Relaxed point defects in Cu2SrSnSe4 (I-4)

Each is one defect in a periodic cell, named by the atoms that it adds and removes. Nearby atoms may have rearranged, and its site needn't be the most stable one. Unless it was free, the lattice is the bulk crystal's, which may come from another functional.

One Sr vacancy (Cu12Se24Sn6Sr5, charge -2), relaxed in r2SCAN:
47
Lattice="2.9839 -8.9516 -6.0784 2.9839 8.9516 -6.0784 8.9516 -2.9839 6.0784" pbc="T T T"
Cu 6.083 -2.922 -8.955
Sn 8.82 -0.047 -9.011
Cu 5.906 2.899 -8.973
Se 4.302 -4.218 -7.713
Se 7.43 -1.535 -7.466
Se 4.548 1.541 -7.475
Sr 6.051 -5.947 -6.064
Cu 8.88 -2.902 -6.119
Cu 3.094 2.923 -6.141
Cu 8.853 2.899 -6.064
Sr 5.948 5.923 -6.08
Cu 2.983 8.94 -6.076
Cu 3.06 -2.89 -6.013
Se 4.439 -1.424 -4.707
Se 7.517 1.429 -4.693
Se 4.207 -7.601 -4.43
Se 13.72 -4.343 -4.4
Se 7.746 -4.236 -4.381
Se 10.256 -1.699 -4.4
Se 4.174 4.298 -4.367
Sn 5.9 -2.849 -3.153
Cu 3.062 -0.102 -3.207
Cu 8.899 0.07 -3.174
Sn 6.006 2.854 -3.184
Cu 8.952 -5.956 -3.031
Sn 11.946 2.971 -3.039
Cu 8.879 5.959 -3.046
Sn 12.066 -2.926 -2.929
Se 7.261 -7.187 -1.69
Se 4.683 -4.692 -1.712
Se 10.653 -4.749 -1.669
Se 1.36 -1.199 -1.712
Se 7.298 -1.204 -1.674
Se 4.625 1.194 -1.71
Se 10.636 1.161 -1.706
Se 7.176 4.73 -1.715
Sr 8.961 3.021 -0.079
Sr 8.961 -8.901 0.007
Sr 8.893 -3.057 -0.037
Cu 5.944 0.008 -0.011
Se 10.69 -1.338 1.589
Se 7.207 1.335 1.633
Se 10.782 -7.266 1.706
Se 7.121 -4.722 1.679
Se 4.666 -1.287 1.682
Sn 8.974 -0.009 3.025
Se 7.602 -1.774 4.402

One Sr vacancy (Cu12Se24Sn6Sr5, charge -1, atomic moments summing to 0.8 μB), relaxed in r2SCAN:
47
Lattice="2.9839 -8.9516 -6.0784 2.9839 8.9516 -6.0784 8.9516 -2.9839 6.0784" pbc="T T T"
Cu 6.058 -2.938 -8.984
Sn 8.831 -0.036 -9.015
Cu 5.92 2.917 -8.979
Se 4.296 -4.241 -7.723
Se 7.422 -1.589 -7.501
Se 4.564 1.574 -7.488
Cu 8.867 -2.92 -6.116
Cu 3.061 2.901 -6.147
Cu 8.862 2.898 -6.056
Sr 5.94 5.916 -6.059
Cu 2.992 8.939 -6.079
Sr 6.049 -5.947 -6.035
Cu 3.092 -2.881 -6.024
Se 4.442 -1.411 -4.71
Se 7.51 1.453 -4.675
Se 4.202 -7.612 -4.416
Se 13.716 -4.332 -4.404
Se 7.744 -4.22 -4.36
Se 10.262 -1.684 -4.417
Se 4.139 4.27 -4.372
Cu 3.067 -0.083 -3.197
Cu 8.904 0.069 -3.177
Sn 5.98 2.853 -3.162
Sn 5.896 -2.831 -3.132
Cu 8.961 -5.954 -3.038
Cu 8.88 5.975 -3.045
Sn 12.066 -2.916 -2.941
Se 7.261 -7.181 -1.683
Se 4.69 -4.681 -1.698
Se 10.674 -4.746 -1.684
Se 1.373 -1.197 -1.711
Se 7.299 -1.178 -1.678
Se 10.646 1.147 -1.713
Se 4.611 1.192 -1.695
Se 7.164 4.76 -1.722
Sr 8.843 -3.096 -0.055
Sr 8.959 3.024 -0.085
Sr 8.994 -8.889 0.002
Cu 5.95 0.015 -0.005
Se 10.664 -1.375 1.571
Se 7.207 1.332 1.636
Se 10.823 -7.259 1.709
Se 7.109 -4.749 1.72
Se 4.668 -1.279 1.689
Sn 8.99 -5.983 3.044
Sn 8.971 -0.024 3.01
Se 7.619 -1.78 4.394

One interstitial Cu atom (Cu13Se24Sn6Sr6, charge +1), loosely relaxed in r2SCAN:
49
Lattice="2.9839 -8.9516 -6.0784 2.9839 8.9516 -6.0784 8.9516 -2.9839 6.0784" pbc="T T T"
Sn 8.775 -0.117 -9.209
Cu 5.921 2.941 -9.107
Cu 5.935 -2.996 -9.019
Se 7.586 -1.802 -7.688
Se 4.302 1.769 -7.693
Se 4.403 -4.163 -7.501
Cu 9.01 2.665 -6.203
Cu 9.048 -2.899 -6.074
Cu 3.124 3.172 -6.063
Sr 5.908 -0.049 -6.007
Sr 6.061 -6.038 -5.858
Cu 3.026 -2.885 -5.928
Cu 3.007 8.598 -5.884
Se 4.025 -7.687 -4.451
Se 4.316 4.532 -4.462
Se 13.521 -4.492 -4.378
Se 7.901 -4.254 -4.404
Se 10.267 -1.577 -4.439
Se 7.752 1.621 -4.405
Se 4.263 -1.674 -4.182
Cu 8.814 5.753 -3.383
Sn 6.015 3.095 -3.132
Cu 9.014 -5.905 -2.974
Sn 6.146 -3.004 -2.958
Sn 11.909 -2.983 -2.999
Cu 9.007 -0.009 -2.992
Cu 3.129 0.118 -2.928
Se 7.363 -7.447 -1.814
Se 4.878 -4.975 -1.828
Se 1.171 -1.007 -1.75
Se 7.316 4.864 -1.75
Se 10.661 1.275 -1.656
Se 7.424 -1.219 -1.56
Se 4.802 1.367 -1.618
Se 10.623 -4.712 -1.537
Sr 2.762 -3.3 -0.733
Sr 8.767 2.909 -0.118
Sr 9.178 -8.905 0.046
Cu 5.995 -0.027 -0.002
Sr 9.136 -2.851 0.226
Se 4.295 -1.398 1.187
Se 7.145 -4.718 1.368
Se 10.732 -7.148 1.841
Se 10.963 -1.139 1.769
Se 7.229 1.282 1.789
Cu 6.108 -0.752 2.505
Sn 8.804 -5.832 2.998
Sn 9.166 0.075 3.155
Se 7.514 -1.748 4.111

One interstitial Cu atom (Cu13Se24Sn6Sr6, charge +2, atomic moments summing to 0.8 μB), relaxed in r2SCAN:
49
Lattice="2.9839 -8.9516 -6.0784 2.9839 8.9516 -6.0784 8.9516 -2.9839 6.0784" pbc="T T T"
Sn 8.763 -0.115 -9.197
Cu 5.927 2.929 -9.087
Cu 5.938 -2.996 -9.026
Se 7.588 -1.82 -7.69
Se 4.293 1.755 -7.692
Se 4.424 -4.155 -7.49
Cu 8.988 2.664 -6.209
Cu 9.048 -2.901 -6.077
Cu 3.156 3.19 -6.063
Sr 5.912 -0.061 -6.001
Cu 3.027 -2.889 -5.926
Cu 2.996 8.561 -5.886
Sr 6.059 -6.041 -5.827
Se 4.33 4.564 -4.473
Se 4.002 -7.708 -4.448
Se 13.508 -4.508 -4.374
Se 7.912 -4.243 -4.393
Se 10.274 -1.58 -4.437
Se 7.754 1.617 -4.396
Se 4.262 -1.694 -4.162
Cu 8.809 5.764 -3.374
Sn 6.012 3.092 -3.139
Cu 8.998 -5.915 -2.974
Sn 11.903 -2.992 -2.998
Cu 9.022 -0.006 -2.984
Sn 6.164 -3.001 -2.938
Cu 3.131 0.112 -2.931
Se 7.353 -7.446 -1.806
Se 4.88 -4.984 -1.831
Se 1.148 -0.963 -1.774
Se 7.315 4.86 -1.752
Se 10.68 1.284 -1.658
Se 4.784 1.369 -1.618
Se 10.621 -4.732 -1.54
Se 7.438 -1.213 -1.545
Sr 2.737 -3.287 -0.795
Sr 8.745 2.889 -0.122
Cu 5.977 -0.01 -0.018
Sr 9.201 -8.906 0.05
Sr 9.167 -2.851 0.241
Se 4.28 -1.39 1.187
Se 7.126 -4.701 1.346
Se 11.005 -1.124 1.766
Se 7.216 1.263 1.81
Se 10.735 -7.128 1.874
Cu 6.114 -0.76 2.475
Sn 8.771 -5.81 2.986
Sn 9.205 0.085 3.154
Se 7.516 -1.741 4.073

One interstitial Sn atom (Cu12Se24Sn7Sr6, charge +2), loosely relaxed in r2SCAN:
49
Lattice="2.9839 -8.9516 -6.0784 2.9839 8.9516 -6.0784 8.9516 -2.9839 6.0784" pbc="T T T"
Cu 5.999 -3.082 -8.994
Sn 8.508 0.426 -8.978
Cu 5.815 3.057 -8.974
Se 7.753 -1.731 -7.794
Se 4.367 1.711 -7.544
Se 4.662 -4.426 -7.4
Cu 3.003 -3.285 -6.071
Cu 9.158 -2.741 -6.071
Cu 3.139 8.728 -5.977
Sr 6.078 -0.112 -5.877
Sr 6.433 -6.276 -5.734
Sr 6.003 6.052 -5.734
Se 3.926 -7.37 -4.485
Se 4.058 -1.748 -4.543
Se 13.812 -4.465 -4.384
Se 7.794 -4 -4.378
Se 10.385 -1.531 -4.389
Se 7.834 1.783 -4.44
Se 4.104 4.28 -4.431
Se 10.279 -7.893 -3.705
Cu 2.72 -0.148 -3.308
Sn 5.774 -2.959 -3.071
Sn 12.156 -2.947 -3.067
Cu 9.126 0.155 -3.102
Sn 6.017 3.08 -3.147
Cu 8.874 -5.648 -2.935
Sn 12.003 2.89 -2.949
Cu 9.36 5.544 -2.686
Se 4.384 1.365 -2.16
Se 10.928 -4.966 -1.884
Se 7.335 -1.152 -1.878
Se 7.128 -6.881 -1.733
Se 4.488 -4.613 -1.563
Se 1.455 -1.344 -1.609
Se 7.388 4.758 -1.596
Se 10.563 1.291 -1.501
Cu 5.594 -0.075 -0.818
Sr 8.998 -3.245 -0.448
Sr 8.873 -8.815 -0.323
Cu 11.849 -0.064 0.04
Cu 5.942 -5.723 0.05
Sr 8.744 2.829 0.341
Se 4.155 -0.292 1.15
Se 10.49 -1.464 1.476
Sn 6.576 -1.358 1.475
Se 10.585 -7.439 1.644
Se 7.436 -4.666 1.648
Sn 9.344 -0.234 3.425
Se 7.742 -1.914 4.665

Se in place of one Sr atom (Cu12Se25Sn6Sr5, charge +2), loosely relaxed in r2SCAN:
48
Lattice="2.9839 -8.9516 -6.0784 2.9839 8.9516 -6.0784 8.9516 -2.9839 6.0784" pbc="T T T"
Cu 5.974 -0.006 -12.121
Cu 5.935 -2.913 -9.055
Sn 8.935 0.022 -8.989
Cu 5.99 2.934 -8.894
Se 4.298 -4.269 -7.769
Se 7.496 -1.758 -7.522
Se 4.375 1.709 -7.494
Se 5.856 -0.061 -6.165
Sr 5.927 -6.071 -6.048
Cu 8.905 -3.022 -6.01
Se 4.214 -1.497 -4.739
Se 7.644 1.594 -4.609
Se 13.628 -4.358 -4.45
Se 10.246 -1.687 -4.459
Se 7.707 -4.342 -4.391
Se 4.094 4.372 -4.444
Se 4.144 -7.674 -4.277
Cu 2.951 0.013 -3.201
Cu 8.921 0.03 -3.196
Sn 5.998 -2.884 -3.122
Sn 5.84 2.972 -3.149
Cu 8.988 -6.02 -3.031
Sn 11.916 -3.05 -2.999
Cu 8.907 6.068 -2.97
Se 10.738 1.009 -1.798
Se 4.601 1.178 -1.77
Se 7.052 4.885 -1.804
Se 1.379 -1.172 -1.667
Se 7.306 -1.142 -1.713
Se 7.381 -7.203 -1.583
Se 4.781 -4.652 -1.629
Se 10.514 -4.719 -1.598
Sr 9.016 3.08 -0.409
Cu 11.938 -5.981 -0.111
Cu 6.032 -5.992 0.03
Cu 5.982 0.103 -0.036
Sr 9.16 -8.877 0.146
Sr 8.563 -3.174 0.07
Sr 3.047 -2.938 0.066
Cu 11.86 -0.009 0.067
Se 10.528 -1.408 1.517
Se 7.273 1.49 1.509
Se 4.781 -1.178 1.722
Se 11.007 -7.197 1.811
Se 6.997 -4.873 1.985
Sn 8.906 0.033 2.939
Sn 9.08 -6.014 3.11
Se 7.653 -1.733 4.408

Se in place of one Sr atom (Cu12Se25Sn6Sr5, charge +1, atomic moments summing to 0.8 μB), relaxed in r2SCAN:
48
Lattice="2.9839 -8.9516 -6.0784 2.9839 8.9516 -6.0784 8.9516 -2.9839 6.0784" pbc="T T T"
Cu 5.901 -2.976 -9.173
Cu 6.084 2.994 -8.982
Se 4.288 -4.22 -7.78
Se 7.477 -1.72 -7.683
Se 4.411 1.677 -7.675
Se 5.649 -0.252 -6.63
Sr 5.964 -5.966 -6.073
Cu 3.014 -2.997 -6.093
Cu 8.815 -2.953 -6.029
Cu 8.955 2.969 -5.936
Sr 6.072 6.016 -5.848
Se 4.23 -1.551 -4.576
Se 13.613 -4.352 -4.528
Se 7.617 1.56 -4.522
Se 4.097 4.276 -4.473
Se 10.182 -1.659 -4.448
Se 4.205 -7.634 -4.338
Se 7.675 -4.276 -4.343
Sn 11.898 -3.049 -3.073
Cu 2.974 -0.05 -3.095
Cu 8.89 0.051 -3.106
Sn 5.87 2.928 -3.144
Cu 8.987 -5.953 -3.012
Sn 5.947 -2.846 -3.045
Sn 5.995 -8.844 -2.919
Sn 12.07 2.901 -2.925
Cu 8.931 6.071 -2.939
Se 7.002 4.923 -1.812
Se 10.717 1.019 -1.716
Se 4.595 1.199 -1.713
Se 7.349 -7.095 -1.556
Se 10.6 -4.729 -1.608
Se 4.732 -4.638 -1.565
Se 1.427 -1.253 -1.59
Se 7.313 -1.165 -1.613
Sr 8.948 3.098 -0.457
Sr 9.061 -8.925 0.039
Sr 8.657 -3.218 0.048
Cu 11.908 -0.137 0.021
Cu 0.063 -0.013 0.036
Cu 6.004 0.153 -0.01
Se 7.292 1.525 1.535
Se 10.581 -1.461 1.555
Se 10.874 -7.295 1.745
Se 4.843 -1.116 1.778
Se 7.065 -4.819 2.014
Sn 8.947 0.04 2.924
Se 7.723 -1.735 4.414

Cu in place of one Sr atom (Cu13Se24Sn6Sr5, charge -1), relaxed in r2SCAN:
48
Lattice="2.9839 -8.9516 -6.0784 2.9839 8.9516 -6.0784 8.9516 -2.9839 6.0784" pbc="T T T"
Sn 8.838 -0.016 -8.993
Cu 5.986 -2.904 -8.933
Cu 5.981 2.908 -8.919
Se 4.305 -4.265 -7.693
Se 7.385 -1.524 -7.411
Se 4.599 1.533 -7.402
Cu 3.063 -2.903 -6.057
Cu 8.867 -2.894 -6.073
Cu 5.985 0.001 -6.077
Cu 3.09 2.914 -6.077
Cu 8.875 2.882 -6.089
Sr 5.937 5.942 -6.052
Cu 2.99 8.938 -6.079
Sr 6.067 -5.988 -6.036
Se 4.439 -1.393 -4.761
Se 7.499 1.399 -4.739
Se 4.194 -7.613 -4.395
Se 13.711 -4.348 -4.397
Se 7.754 -4.233 -4.363
Se 10.3 -1.685 -4.433
Se 4.14 4.321 -4.343
Cu 3.023 -0.044 -3.247
Cu 8.933 0.015 -3.201
Sn 5.951 2.863 -3.17
Sn 5.937 -2.824 -3.139
Cu 8.976 -5.973 -3.046
Sn 11.974 2.944 -3.017
Cu 8.853 5.966 -2.998
Sn 12.058 -2.954 -2.918
Se 7.298 -7.185 -1.673
Se 4.708 -4.652 -1.676
Se 1.37 -1.202 -1.719
Se 7.324 -1.163 -1.682
Se 10.685 1.096 -1.716
Se 4.599 1.164 -1.732
Se 7.113 4.753 -1.711
Se 10.624 -4.739 -1.646
Sr 9.001 3.039 -0.168
Sr 9.057 -8.865 0.02
Sr 8.754 -3.132 -0.002
Cu 5.943 0.023 -0.006
Se 10.63 -1.378 1.534
Se 7.239 1.37 1.593
Se 4.676 -1.27 1.71
Se 10.866 -7.244 1.755
Se 7.047 -4.812 1.78
Sn 8.969 -0.015 2.999
Se 7.613 -1.782 4.387

Sn in place of one Sr atom (Cu12Se24Sn7Sr5, charge +2), relaxed in r2SCAN:
48
Lattice="2.9839 -8.9516 -6.0784 2.9839 8.9516 -6.0784 8.9516 -2.9839 6.0784" pbc="T T T"
Cu 5.918 -2.907 -9.035
Cu 6.076 2.959 -8.957
Se 4.284 -4.238 -7.751
Se 7.469 -1.654 -7.486
Se 4.473 1.646 -7.511
Sr 5.951 -6.045 -6.098
Cu 14.91 -2.977 -6.075
Sn 5.953 -0.002 -6.094
Cu 9.007 2.888 -6.09
Cu 8.877 -2.994 -5.99
Cu 3.001 2.948 -6.034
Se 4.317 -1.507 -4.681
Se 7.57 1.504 -4.661
Se 10.267 -1.68 -4.473
Se 7.731 -4.368 -4.393
Se 13.652 -4.329 -4.421
Se 4.088 4.386 -4.422
Se 4.176 -7.666 -4.331
Cu 8.954 -0.062 -3.158
Cu 2.937 0.028 -3.177
Sn 6.045 -2.94 -3.075
Sn 5.819 3.003 -3.097
Sn 6.002 -8.894 -2.97
Cu 9.027 -6.031 -3.031
Sn 11.9 -3.067 -2.995
Sn 12.026 2.903 -2.965
Cu 8.916 6.025 -2.996
Se 10.715 1.01 -1.754
Se 4.618 1.157 -1.77
Se 7.079 4.873 -1.761
Se 1.352 -1.197 -1.674
Se 7.335 -1.184 -1.685
Se 7.409 -7.211 -1.604
Se 4.77 -4.676 -1.611
Se 10.508 -4.706 -1.57
Sr 9.043 3.084 -0.355
Cu 11.943 -5.931 -0.073
Sr 3.024 -2.951 0.041
Cu 5.995 0.074 -0.042
Sr 9.187 -8.886 0.108
Sr 8.603 -3.157 0.163
Se 10.594 -1.383 1.524
Se 7.285 1.459 1.505
Se 4.788 -1.218 1.691
Se 10.978 -7.2 1.806
Se 6.975 -4.931 1.947
Sn 8.941 0.036 2.938
Se 7.66 -1.744 4.365

Sn in place of one Sr atom (Cu12Se24Sn7Sr5, charge +1, atomic moments summing to 0.7 μB), loosely relaxed in r2SCAN:
48
Lattice="2.9839 -8.9516 -6.0784 2.9839 8.9516 -6.0784 8.9516 -2.9839 6.0784" pbc="T T T"
Cu 5.832 -2.898 -9.025
Cu 6.089 2.942 -8.914
Se 4.247 -4.249 -7.725
Se 7.405 -1.68 -7.523
Se 4.508 1.65 -7.456
Sr 5.952 -6.041 -6.088
Sn 6 -0.001 -6.087
Cu 8.83 -2.963 -6.021
Cu 3.016 2.964 -6.015
Sr 5.997 5.989 -5.997
Se 4.331 -1.503 -4.673
Se 7.681 1.411 -4.688
Se 13.653 -4.363 -4.466
Se 10.205 -1.647 -4.515
Se 7.726 -4.35 -4.394
Se 4.014 4.461 -4.397
Se 4.173 -7.66 -4.325
Cu 8.952 -0.074 -3.161
Cu 2.949 0.028 -3.175
Sn 5.821 3.011 -3.172
Cu 9.069 -5.987 -3.07
Sn 6.047 -2.934 -3.059
Sn 6.001 -8.903 -2.958
Sn 11.891 -3.044 -3.034
Cu 8.896 6.029 -2.993
Sn 12.031 2.887 -2.948
Se 7.053 4.897 -1.754
Se 7.466 -7.196 -1.651
Se 1.378 -1.198 -1.684
Se 7.346 -1.187 -1.668
Se 10.716 0.988 -1.75
Se 4.599 1.168 -1.75
Se 4.799 -4.68 -1.576
Se 10.496 -4.707 -1.55
Sr 9.034 3.101 -0.412
Cu 11.928 -5.922 -0.051
Cu 5.999 0.086 -0.054
Cu 6.083 -6.103 -0.023
Cu 11.935 5.959 -0.004
Sr 9.177 -8.884 0.124
Sr 8.583 -3.183 0.181
Se 10.594 -1.39 1.519
Se 7.306 1.468 1.485
Se 4.799 -1.214 1.684
Se 10.99 -7.22 1.834
Se 6.964 -4.947 1.976
Sn 8.94 0.032 2.932
Se 7.661 -1.745 4.366

Sn in place of one Cu atom (Cu11Se24Sn7Sr6, charge +3), loosely relaxed in r2SCAN:
48
Lattice="2.9839 -8.9516 -6.0784 2.9839 8.9516 -6.0784 8.9516 -2.9839 6.0784" pbc="T T T"
Cu 5.997 -3.068 -9.154
Sn 5.872 3.025 -9.136
Se 7.665 -1.779 -7.799
Se 4.4 -4.231 -7.706
Se 4.264 1.614 -7.61
Sr 11.703 -0.108 -6.375
Sr 6.212 -5.943 -6.153
Cu 3.063 -3.004 -6.139
Cu 8.948 -2.928 -6.068
Cu 2.995 3.025 -6.018
Cu 8.893 2.953 -5.981
Sr 5.988 -0.232 -5.943
Se 4.197 -7.623 -4.599
Se 13.792 -4.35 -4.45
Se 10.209 -1.68 -4.395
Se 7.757 1.558 -4.405
Se 4.279 4.273 -4.438
Se 7.755 -4.206 -4.344
Se 4.076 -1.782 -4.314
Sn 11.934 -3.121 -3.153
Cu 8.993 -5.939 -3.051
Cu 2.998 0.066 -3.086
Sn 6.02 2.939 -3.057
Sn 5.969 -8.882 -2.974
Sn 5.981 -2.921 -3.004
Cu 8.93 -0.094 -2.993
Sn 11.777 2.994 -3.003
Cu 8.864 5.992 -2.982
Se 1.301 -1.224 -1.781
Se 7.184 -6.963 -1.739
Se 10.664 -4.791 -1.66
Se 4.723 1.137 -1.728
Se 10.663 1.08 -1.702
Se 7.293 -1.24 -1.559
Se 7.243 4.735 -1.632
Se 4.554 -4.644 -1.462
Sr 9.029 2.951 -0.101
Cu 11.88 5.877 -0.138
Sr 8.998 -3.044 0.049
Cu 6.042 0.11 0.043
Sr 2.903 -2.693 0.205
Se 10.497 -7.274 1.435
Se 7.07 -4.611 1.694
Se 10.738 -1.289 1.654
Se 7.263 1.405 1.681
Se 4.832 -1.135 1.783
Sn 8.998 0.043 3.049
Se 7.656 -1.765 4.349
